Relaxed structures from a DFT study of the reaction N-TiCl3* + NH3 → N-TiCl2(NH2)* + HCl (co-reactant's ligand exchange; following N-H* + TiCl4 → N-TiCl3* + HCl; the grafted Ti is bonded to one N and two NH of the surface) on TiN(111), with a full layer of NH in the places of the next N

They can include metastable forms and reference structures, such as a clean host or a free molecule. Learned potentials proposed many of the starting structures, and made any amorphous part.

A slab (Cl3H14N49O12Ti49), relaxed in r2SCAN+rVV10 with the first 48 atoms held:
127
Lattice="10.3475 0 0 -5.1737 8.9612 0 0 0 25" pbc="T T F"
O 1.725 0 6
O 6.898 0 6
O -0.862 1.494 6
O 4.312 1.494 6
O 1.725 2.987 6
O 6.898 2.987 6
O -0.862 4.481 6
O 4.312 4.481 6
O -3.449 5.974 6
O 1.725 5.974 6
O -0.862 7.468 6
O 4.312 7.468 6
Ti 3.449 0 6.95
Ti 8.623 0 6.95
Ti 0.862 1.494 6.95
Ti 6.036 1.494 6.95
Ti -1.725 2.987 6.95
Ti 3.449 2.987 6.95
Ti 0.862 4.481 6.95
Ti 6.036 4.481 6.95
Ti -1.725 5.974 6.95
Ti 3.449 5.974 6.95
Ti -4.312 7.468 6.95
Ti 0.862 7.468 6.95
N 0 0 8.17
N 5.174 0 8.17
N 2.587 1.494 8.17
N 7.761 1.494 8.17
N 0 2.987 8.17
N 5.174 2.987 8.17
N -2.587 4.481 8.17
N 2.587 4.481 8.17
N 0 5.974 8.17
N 5.174 5.974 8.17
N -2.587 7.468 8.17
N 2.587 7.468 8.17
Ti 1.725 0 9.389
Ti 6.898 0 9.389
Ti -0.862 1.494 9.389
Ti 4.312 1.494 9.389
Ti 1.725 2.987 9.389
Ti 6.898 2.987 9.389
Ti -0.862 4.481 9.389
Ti 4.312 4.481 9.389
Ti -3.449 5.974 9.389
Ti 1.725 5.974 9.389
Ti -0.862 7.468 9.389
Ti 4.312 7.468 9.389
N 3.451 0 10.612
N 8.615 0.004 10.613
N 0.86 1.488 10.608
N 6.035 1.496 10.615
N -1.723 2.986 10.613
N 3.448 2.985 10.61
N 0.863 4.481 10.611
N 6.041 4.481 10.608
N -1.717 5.974 10.608
N 3.447 5.976 10.608
N -4.311 7.467 10.609
N 0.862 7.475 10.617
Ti 5.172 0.012 11.843
Ti 2.578 1.492 11.831
Ti 7.753 1.497 11.844
Ti 0.008 2.98 11.824
Ti 5.171 2.998 11.829
Ti -2.577 4.487 11.833
Ti 2.587 4.489 11.825
Ti 0.007 5.977 11.836
Ti 5.166 5.972 11.816
Ti -2.583 7.462 11.821
Ti 2.592 7.462 11.838
Ti 5.164 8.957 11.827
N 4.31 1.49 13.049
N 1.727 2.982 13.04
N 6.9 2.984 13.048
N 4.305 4.492 13.045
N -3.444 5.966 13.033
N 4.302 7.469 13.045
N -3.456 8.947 13.044
N 6.892 0.015 13.07
N 9.484 1.49 13.058
N -0.845 4.483 13.054
N 1.728 5.983 13.052
N -0.861 7.468 13.061
Ti 6.036 7.453 14.231
Ti 8.612 0.006 14.326
Ti 0.853 1.477 14.303
Ti -1.713 3.002 14.295
Ti 3.441 2.952 14.254
Ti 0.877 4.473 14.259
Ti 6.066 4.472 14.252
Ti -1.712 5.985 14.326
Ti 3.446 5.99 14.261
Ti 0.877 7.484 14.316
Ti -1.739 8.947 14.315
Ti 6.003 1.558 14.353
N 2.565 1.467 15.321
N -2.561 4.489 15.323
N -2.6 7.454 15.34
N 2.588 7.472 15.349
N 5.172 8.934 15.346
N 5.163 0.015 15.36
N 7.759 1.516 15.361
N 0.02 2.988 15.351
N 5.136 3.048 15.382
N 2.674 4.459 15.446
N 5.165 5.882 15.448
N 0.028 5.967 15.355
H 2.643 1.6 16.335
H 2.127 4.532 16.309
H 7.626 4.463 16.335
H 5.418 6.413 16.29
H -2.829 7.516 16.349
H 5.139 0.047 16.376
H 7.728 1.553 16.377
H 0.003 2.987 16.367
H 0.003 5.971 16.371
H 2.696 7.313 16.358
H -5.077 8.879 16.358
Ti 4.439 4.262 16.715
Cl 3.311 2.729 18.073
Cl 6.329 4.23 18.087
Cl 3.496 6.094 18.076
N -3.683 7.606 18.165
H 5.705 7.373 18.421
H -3.124 6.877 18.597
H -3.449 8.475 18.636

A slab (Cl3H14N49O12Ti49), relaxed in r2SCAN+rVV10 with the first 48 atoms held:
127
Lattice="10.3475 0 0 -5.1737 8.9612 0 0 0 25" pbc="T T F"
O 1.725 0 6
O 6.898 0 6
O -0.862 1.494 6
O 4.312 1.494 6
O 1.725 2.987 6
O 6.898 2.987 6
O -0.862 4.481 6
O 4.312 4.481 6
O -3.449 5.974 6
O 1.725 5.974 6
O -0.862 7.468 6
O 4.312 7.468 6
Ti 3.449 0 6.95
Ti 8.623 0 6.95
Ti 0.862 1.494 6.95
Ti 6.036 1.494 6.95
Ti -1.725 2.987 6.95
Ti 3.449 2.987 6.95
Ti 0.862 4.481 6.95
Ti 6.036 4.481 6.95
Ti -1.725 5.974 6.95
Ti 3.449 5.974 6.95
Ti -4.312 7.468 6.95
Ti 0.862 7.468 6.95
N 0 0 8.17
N 5.174 0 8.17
N 2.587 1.494 8.17
N 7.761 1.494 8.17
N 0 2.987 8.17
N 5.174 2.987 8.17
N -2.587 4.481 8.17
N 2.587 4.481 8.17
N 0 5.974 8.17
N 5.174 5.974 8.17
N -2.587 7.468 8.17
N 2.587 7.468 8.17
Ti 1.725 0 9.389
Ti 6.898 0 9.389
Ti -0.862 1.494 9.389
Ti 4.312 1.494 9.389
Ti 1.725 2.987 9.389
Ti 6.898 2.987 9.389
Ti -0.862 4.481 9.389
Ti 4.312 4.481 9.389
Ti -3.449 5.974 9.389
Ti 1.725 5.974 9.389
Ti -0.862 7.468 9.389
Ti 4.312 7.468 9.389
N 3.451 0 10.613
N 8.616 0.004 10.614
N 0.859 1.489 10.608
N 6.035 1.497 10.614
N -1.724 2.986 10.614
N 3.448 2.985 10.61
N 0.864 4.481 10.611
N 6.041 4.48 10.608
N -1.717 5.974 10.609
N 3.448 5.976 10.607
N -4.311 7.466 10.609
N 0.861 7.475 10.617
Ti 5.174 0.012 11.845
Ti 2.578 1.492 11.832
Ti 7.753 1.495 11.845
Ti 0.008 2.981 11.825
Ti 5.171 2.998 11.831
Ti -2.578 4.487 11.834
Ti 2.589 4.489 11.823
Ti 0.008 5.976 11.838
Ti 5.166 5.973 11.816
Ti -2.582 7.462 11.821
Ti 2.593 7.46 11.835
Ti 5.165 8.957 11.829
N 4.311 1.49 13.049
N 1.727 2.982 13.039
N 6.9 2.984 13.047
N 4.305 4.492 13.043
N -3.444 5.966 13.032
N 4.303 7.47 13.044
N -3.455 8.947 13.043
N 6.893 0.013 13.068
N 9.485 1.49 13.057
N -0.846 4.483 13.054
N 1.729 5.983 13.05
N -0.861 7.467 13.061
Ti 6.037 7.451 14.231
Ti 8.61 0.006 14.326
Ti 0.851 1.476 14.303
Ti -1.713 3.002 14.293
Ti 3.441 2.952 14.253
Ti 0.878 4.473 14.258
Ti 6.067 4.472 14.252
Ti -1.709 5.986 14.328
Ti 3.446 5.989 14.259
Ti 0.877 7.487 14.315
Ti -1.739 8.949 14.314
Ti 6.002 1.562 14.353
N 2.564 1.467 15.32
N 0.02 2.987 15.35
N -2.56 4.489 15.322
N -2.599 7.454 15.341
N 2.588 7.472 15.348
N 5.172 8.934 15.345
N 5.163 0.015 15.358
N 7.758 1.515 15.36
N 5.136 3.049 15.383
N 2.674 4.459 15.447
N 5.165 5.883 15.449
N 0.029 5.967 15.355
H 2.644 1.604 16.334
H 2.126 4.532 16.309
H 7.624 4.465 16.335
H 5.418 6.413 16.291
H -2.833 7.52 16.347
H 5.139 0.048 16.374
H 7.728 1.556 16.376
H 0.003 2.988 16.366
H 0.012 5.975 16.372
H 2.697 7.309 16.357
H -5.075 8.878 16.356
Ti 4.438 4.264 16.713
Cl 3.314 2.726 18.072
Cl 6.329 4.237 18.086
Cl 3.482 6.091 18.075
N -3.705 7.616 18.161
H 5.674 7.431 18.418
H -3.186 6.851 18.58
H -3.422 8.465 18.64

A slab (Cl3H14N49O12Ti49), relaxed in r2SCAN+rVV10 with the first 48 atoms held:
127
Lattice="10.3475 0 0 -5.1737 8.9612 0 0 0 25" pbc="T T F"
O 1.725 0 6
O 6.898 0 6
O -0.862 1.494 6
O 4.312 1.494 6
O 1.725 2.987 6
O 6.898 2.987 6
O -0.862 4.481 6
O 4.312 4.481 6
O -3.449 5.974 6
O 1.725 5.974 6
O -0.862 7.468 6
O 4.312 7.468 6
Ti 3.449 0 6.95
Ti 8.623 0 6.95
Ti 0.862 1.494 6.95
Ti 6.036 1.494 6.95
Ti -1.725 2.987 6.95
Ti 3.449 2.987 6.95
Ti 0.862 4.481 6.95
Ti 6.036 4.481 6.95
Ti -1.725 5.974 6.95
Ti 3.449 5.974 6.95
Ti -4.312 7.468 6.95
Ti 0.862 7.468 6.95
N 0 0 8.17
N 5.174 0 8.17
N 2.587 1.494 8.17
N 7.761 1.494 8.17
N 0 2.987 8.17
N 5.174 2.987 8.17
N -2.587 4.481 8.17
N 2.587 4.481 8.17
N 0 5.974 8.17
N 5.174 5.974 8.17
N -2.587 7.468 8.17
N 2.587 7.468 8.17
Ti 1.725 0 9.389
Ti 6.898 0 9.389
Ti -0.862 1.494 9.389
Ti 4.312 1.494 9.389
Ti 1.725 2.987 9.389
Ti 6.898 2.987 9.389
Ti -0.862 4.481 9.389
Ti 4.312 4.481 9.389
Ti -3.449 5.974 9.389
Ti 1.725 5.974 9.389
Ti -0.862 7.468 9.389
Ti 4.312 7.468 9.389
N 3.451 0 10.613
N 8.615 0.004 10.614
N 0.859 1.489 10.608
N 6.035 1.497 10.614
N -1.724 2.986 10.614
N 3.448 2.985 10.61
N 0.864 4.481 10.611
N 6.041 4.48 10.609
N -1.717 5.974 10.609
N 3.448 5.976 10.607
N -4.311 7.466 10.608
N 0.861 7.475 10.617
Ti 5.174 0.012 11.845
Ti 2.578 1.493 11.831
Ti 7.753 1.495 11.845
Ti 0.008 2.981 11.825
Ti 5.171 2.997 11.831
Ti -2.578 4.487 11.834
Ti 2.589 4.489 11.823
Ti 0.008 5.976 11.838
Ti 5.166 5.973 11.816
Ti -2.582 7.462 11.821
Ti 2.593 7.46 11.835
Ti 5.165 8.956 11.829
N 4.311 1.49 13.049
N 1.727 2.983 13.039
N 6.9 2.984 13.047
N 4.305 4.492 13.043
N -3.444 5.967 13.032
N 4.302 7.47 13.045
N -3.455 8.948 13.043
N 6.893 0.013 13.069
N 9.485 1.49 13.058
N -0.846 4.483 13.055
N 1.729 5.983 13.051
N -0.861 7.467 13.061
Ti 6.037 7.451 14.229
Ti 8.611 0.005 14.326
Ti 0.851 1.475 14.304
Ti -1.713 3.002 14.295
Ti 3.44 2.952 14.254
Ti 0.878 4.473 14.259
Ti 6.066 4.472 14.251
Ti -1.709 5.986 14.327
Ti 3.446 5.989 14.259
Ti 0.877 7.487 14.315
Ti -1.739 8.949 14.313
Ti 6.001 1.562 14.353
N 2.564 1.467 15.321
N -2.56 4.49 15.322
N -2.599 7.454 15.34
N 2.588 7.472 15.349
N 5.172 8.933 15.346
N 5.163 0.015 15.358
N 7.758 1.516 15.36
N 0.019 2.988 15.351
N 5.136 3.049 15.382
N 2.674 4.459 15.448
N 5.165 5.883 15.449
N 0.029 5.968 15.355
H 2.643 1.604 16.335
H 2.127 4.533 16.31
H 7.625 4.466 16.334
H 5.419 6.414 16.29
H -2.83 7.521 16.347
H 5.14 0.051 16.374
H 7.727 1.553 16.376
H -0.002 2.987 16.367
H 0.01 5.975 16.371
H 2.698 7.309 16.358
H -5.071 8.872 16.356
Ti 4.44 4.263 16.713
Cl 3.316 2.725 18.072
Cl 6.332 4.236 18.085
Cl 3.487 6.089 18.078
N -3.705 7.625 18.165
H 5.683 7.401 18.424
H -3.15 6.891 18.594
H -3.46 8.492 18.634

A slab (Cl2H13N49O12Ti49), relaxed in r2SCAN+rVV10 with the first 48 atoms held:
125
Lattice="10.3475 0 0 -5.1737 8.9612 0 0 0 25" pbc="T T F"
O 1.725 0 6
O 6.898 0 6
O -0.862 1.494 6
O 4.312 1.494 6
O 1.725 2.987 6
O 6.898 2.987 6
O -0.862 4.481 6
O 4.312 4.481 6
O -3.449 5.974 6
O 1.725 5.974 6
O -0.862 7.468 6
O 4.312 7.468 6
Ti 3.449 0 6.95
Ti 8.623 0 6.95
Ti 0.862 1.494 6.95
Ti 6.036 1.494 6.95
Ti -1.725 2.987 6.95
Ti 3.449 2.987 6.95
Ti 0.862 4.481 6.95
Ti 6.036 4.481 6.95
Ti -1.725 5.974 6.95
Ti 3.449 5.974 6.95
Ti -4.312 7.468 6.95
Ti 0.862 7.468 6.95
N 0 0 8.17
N 5.174 0 8.17
N 2.587 1.494 8.17
N 7.761 1.494 8.17
N 0 2.987 8.17
N 5.174 2.987 8.17
N -2.587 4.481 8.17
N 2.587 4.481 8.17
N 0 5.974 8.17
N 5.174 5.974 8.17
N -2.587 7.468 8.17
N 2.587 7.468 8.17
Ti 1.725 0 9.389
Ti 6.898 0 9.389
Ti -0.862 1.494 9.389
Ti 4.312 1.494 9.389
Ti 1.725 2.987 9.389
Ti 6.898 2.987 9.389
Ti -0.862 4.481 9.389
Ti 4.312 4.481 9.389
Ti -3.449 5.974 9.389
Ti 1.725 5.974 9.389
Ti -0.862 7.468 9.389
Ti 4.312 7.468 9.389
N 3.452 0 10.613
N 8.618 0.004 10.614
N 0.86 1.491 10.609
N 6.035 1.496 10.614
N -1.725 2.986 10.613
N 3.448 2.984 10.61
N 0.863 4.48 10.611
N 6.04 4.48 10.609
N -1.719 5.974 10.609
N 3.448 5.975 10.607
N -4.31 7.468 10.609
N 0.862 7.473 10.615
Ti 5.179 0.008 11.845
Ti 2.579 1.49 11.835
Ti 7.754 1.497 11.845
Ti 0.001 2.984 11.829
Ti 5.169 2.992 11.834
Ti -2.576 4.485 11.834
Ti 2.591 4.487 11.823
Ti 0.007 5.977 11.836
Ti 5.167 5.977 11.819
Ti -2.584 7.463 11.825
Ti 2.59 7.463 11.83
Ti 5.17 8.957 11.83
N 1.729 2.983 13.039
N 4.304 4.489 13.042
N -3.444 5.97 13.034
N 1.725 5.983 13.048
N 4.305 7.468 13.045
N 6.891 0.012 13.067
N -0.862 1.493 13.057
N 4.314 1.493 13.052
N 6.902 2.983 13.051
N -0.852 4.479 13.056
N -0.859 7.468 13.057
N -3.455 8.947 13.051
Ti 6.062 4.476 14.239
Ti -4.305 7.458 14.249
Ti 3.443 0.001 14.297
Ti 0.857 1.477 14.3
Ti -1.718 3.001 14.314
Ti 3.446 2.966 14.268
Ti 0.873 4.471 14.257
Ti -1.707 5.973 14.306
Ti 3.436 5.981 14.258
Ti 0.874 7.481 14.316
Ti 3.44 8.958 14.299
Ti 6.005 1.555 14.354
N 2.57 1.476 15.322
N -2.566 4.492 15.335
N 5.164 0.01 15.363
N 7.761 1.506 15.364
N 0.02 2.984 15.355
N 5.148 3.046 15.387
N 2.645 4.474 15.414
N 5.161 5.886 15.416
N 0.022 5.97 15.353
N -2.596 7.454 15.351
N 2.591 7.468 15.352
N 5.17 8.934 15.352
H 2.636 1.621 16.335
H 2.185 4.483 16.327
H 7.541 4.513 16.333
H 5.307 6.422 16.277
H 5.143 0.041 16.379
H 7.781 1.453 16.378
H 0.042 2.985 16.371
H 0.012 5.956 16.369
H 2.711 7.336 16.36
H -2.607 7.481 16.366
H -5.16 8.937 16.369
Ti 4.543 4.257 16.773
N 6.137 4.095 17.831
H 6.65 3.223 17.875
Cl 3.195 2.832 18.079
Cl 3.851 6.168 18.128
H 6.188 4.567 18.726

A slab (Cl2H13N49O12Ti49), relaxed in r2SCAN+rVV10 with the first 48 atoms held:
125
Lattice="10.3475 0 0 -5.1737 8.9612 0 0 0 25" pbc="T T F"
O 1.725 0 6
O 6.898 0 6
O -0.862 1.494 6
O 4.312 1.494 6
O 1.725 2.987 6
O 6.898 2.987 6
O -0.862 4.481 6
O 4.312 4.481 6
O -3.449 5.974 6
O 1.725 5.974 6
O -0.862 7.468 6
O 4.312 7.468 6
Ti 3.449 0 6.95
Ti 8.623 0 6.95
Ti 0.862 1.494 6.95
Ti 6.036 1.494 6.95
Ti -1.725 2.987 6.95
Ti 3.449 2.987 6.95
Ti 0.862 4.481 6.95
Ti 6.036 4.481 6.95
Ti -1.725 5.974 6.95
Ti 3.449 5.974 6.95
Ti -4.312 7.468 6.95
Ti 0.862 7.468 6.95
N 0 0 8.17
N 5.174 0 8.17
N 2.587 1.494 8.17
N 7.761 1.494 8.17
N 0 2.987 8.17
N 5.174 2.987 8.17
N -2.587 4.481 8.17
N 2.587 4.481 8.17
N 0 5.974 8.17
N 5.174 5.974 8.17
N -2.587 7.468 8.17
N 2.587 7.468 8.17
Ti 1.725 0 9.389
Ti 6.898 0 9.389
Ti -0.862 1.494 9.389
Ti 4.312 1.494 9.389
Ti 1.725 2.987 9.389
Ti 6.898 2.987 9.389
Ti -0.862 4.481 9.389
Ti 4.312 4.481 9.389
Ti -3.449 5.974 9.389
Ti 1.725 5.974 9.389
Ti -0.862 7.468 9.389
Ti 4.312 7.468 9.389
N 3.452 0 10.613
N 8.618 0.004 10.614
N 0.86 1.491 10.608
N 6.035 1.496 10.615
N -1.724 2.986 10.613
N 3.448 2.984 10.609
N 0.862 4.48 10.612
N 6.04 4.48 10.608
N -1.718 5.974 10.608
N 3.448 5.976 10.607
N -4.31 7.468 10.609
N 0.862 7.473 10.614
Ti 5.179 0.007 11.844
Ti 2.578 1.49 11.834
Ti 7.755 1.497 11.845
Ti 0.001 2.982 11.829
Ti 5.169 2.993 11.833
Ti -2.576 4.485 11.834
Ti 2.591 4.486 11.823
Ti 0.006 5.978 11.836
Ti 5.167 5.977 11.818
Ti -2.584 7.462 11.825
Ti 2.59 7.464 11.83
Ti 5.17 8.958 11.829
N 1.729 2.983 13.039
N 4.305 4.489 13.043
N -3.444 5.97 13.035
N 1.725 5.983 13.048
N 4.305 7.468 13.045
N 6.891 0.013 13.068
N 4.314 1.493 13.051
N 9.485 1.492 13.057
N 6.902 2.983 13.051
N -0.852 4.479 13.056
N -0.859 7.468 13.058
N -3.455 8.947 13.05
Ti 6.062 4.476 14.239
Ti -4.305 7.458 14.25
Ti 3.442 0 14.297
Ti 0.857 1.477 14.299
Ti -1.718 3.001 14.315
Ti 3.446 2.966 14.267
Ti 0.873 4.471 14.256
Ti -1.708 5.973 14.307
Ti 3.436 5.981 14.258
Ti 0.874 7.481 14.316
Ti 3.44 8.959 14.299
Ti 6.005 1.554 14.354
N 2.57 1.476 15.321
N -2.567 4.491 15.335
N 5.164 0.01 15.364
N 7.761 1.507 15.365
N 0.02 2.984 15.355
N 5.147 3.045 15.386
N 2.644 4.473 15.413
N 5.161 5.885 15.416
N 0.021 5.97 15.353
N -2.597 7.454 15.351
N 2.591 7.468 15.353
N 5.17 8.935 15.352
H 2.637 1.62 16.334
H 2.184 4.482 16.326
H 7.541 4.511 16.333
H 5.307 6.421 16.277
H 5.143 0.039 16.379
H 7.782 1.453 16.379
H 0.043 2.985 16.371
H 0.013 5.953 16.369
H 2.71 7.337 16.36
H -2.605 7.481 16.367
H -5.155 8.943 16.369
Ti 4.541 4.255 16.773
N 6.133 4.092 17.832
H 6.648 3.22 17.876
Cl 3.194 2.826 18.077
Cl 3.848 6.163 18.128
H 6.185 4.565 18.727

A slab (Cl2H13N49O12Ti49), relaxed in r2SCAN+rVV10 with the first 48 atoms held:
125
Lattice="10.3475 0 0 -5.1737 8.9612 0 0 0 25" pbc="T T F"
O 1.725 0 6
O 6.898 0 6
O -0.862 1.494 6
O 4.312 1.494 6
O 1.725 2.987 6
O 6.898 2.987 6
O -0.862 4.481 6
O 4.312 4.481 6
O -3.449 5.974 6
O 1.725 5.974 6
O -0.862 7.468 6
O 4.312 7.468 6
Ti 3.449 0 6.95
Ti 8.623 0 6.95
Ti 0.862 1.494 6.95
Ti 6.036 1.494 6.95
Ti -1.725 2.987 6.95
Ti 3.449 2.987 6.95
Ti 0.862 4.481 6.95
Ti 6.036 4.481 6.95
Ti -1.725 5.974 6.95
Ti 3.449 5.974 6.95
Ti -4.312 7.468 6.95
Ti 0.862 7.468 6.95
N 0 0 8.17
N 5.174 0 8.17
N 2.587 1.494 8.17
N 7.761 1.494 8.17
N 0 2.987 8.17
N 5.174 2.987 8.17
N -2.587 4.481 8.17
N 2.587 4.481 8.17
N 0 5.974 8.17
N 5.174 5.974 8.17
N -2.587 7.468 8.17
N 2.587 7.468 8.17
Ti 1.725 0 9.389
Ti 6.898 0 9.389
Ti -0.862 1.494 9.389
Ti 4.312 1.494 9.389
Ti 1.725 2.987 9.389
Ti 6.898 2.987 9.389
Ti -0.862 4.481 9.389
Ti 4.312 4.481 9.389
Ti -3.449 5.974 9.389
Ti 1.725 5.974 9.389
Ti -0.862 7.468 9.389
Ti 4.312 7.468 9.389
N 3.448 0 10.61
N 8.622 0.003 10.61
N 0.865 1.495 10.612
N 6.035 1.497 10.612
N -1.721 2.988 10.611
N 3.451 2.988 10.614
N 0.866 4.48 10.612
N 6.035 4.478 10.613
N -1.725 5.972 10.61
N 3.448 5.975 10.61
N 0.861 7.47 10.61
N 6.035 7.466 10.61
Ti 5.172 0.005 11.833
Ti 2.592 1.497 11.842
Ti 7.759 1.499 11.834
Ti 0.004 2.988 11.838
Ti 5.175 2.988 11.84
Ti 2.592 4.479 11.844
Ti 7.759 4.477 11.835
Ti -0.001 5.977 11.824
Ti 5.173 5.971 11.833
Ti -2.589 7.466 11.824
Ti 2.586 7.47 11.825
Ti 5.173 8.96 11.824
N 6.895 0.006 13.046
N -0.861 1.495 13.049
N 1.723 5.976 13.046
N 6.895 5.968 13.048
N -0.863 7.466 13.043
N 4.312 7.47 13.045
N -3.451 8.958 13.045
N 4.313 1.497 13.056
N 1.732 2.988 13.063
N 6.896 2.987 13.057
N -0.86 4.48 13.05
N 4.314 4.477 13.057
Ti 8.625 0.007 14.28
Ti 0.866 1.496 14.293
Ti 6.033 1.488 14.288
Ti 3.44 2.987 14.308
Ti 8.613 2.988 14.294
Ti 0.866 4.482 14.297
Ti 6.033 4.486 14.291
Ti -1.722 5.969 14.282
Ti 3.457 5.985 14.277
Ti -4.307 7.469 14.284
Ti 0.867 7.469 14.28
Ti -1.718 8.952 14.275
N 0.001 0.001 15.348
N 2.58 1.475 15.349
N 7.771 1.491 15.346
N -2.577 4.483 15.346
N 5.169 5.987 15.345
N -2.587 7.463 15.348
N 2.586 7.474 15.347
N -0.006 8.946 15.339
N -0.001 2.987 15.355
N 2.582 4.499 15.35
N 0.002 5.977 15.352
N 5.173 2.986 15.456
H 10.332 0 16.363
H 2.635 1.352 16.355
H 7.736 1.429 16.361
H -0.062 2.99 16.368
H -2.608 4.537 16.361
H 2.64 4.616 16.357
H -0.011 6.019 16.366
H 5.225 5.994 16.36
H -2.591 7.443 16.364
H 2.585 7.495 16.362
H 0.045 8.93 16.354
Ti 5.147 2.964 17.275
H 2.494 2.98 17.484
N 3.385 2.98 17.96
Cl 6.147 1.172 18.275
Cl 6.182 4.725 18.287
H 3.248 2.981 18.965
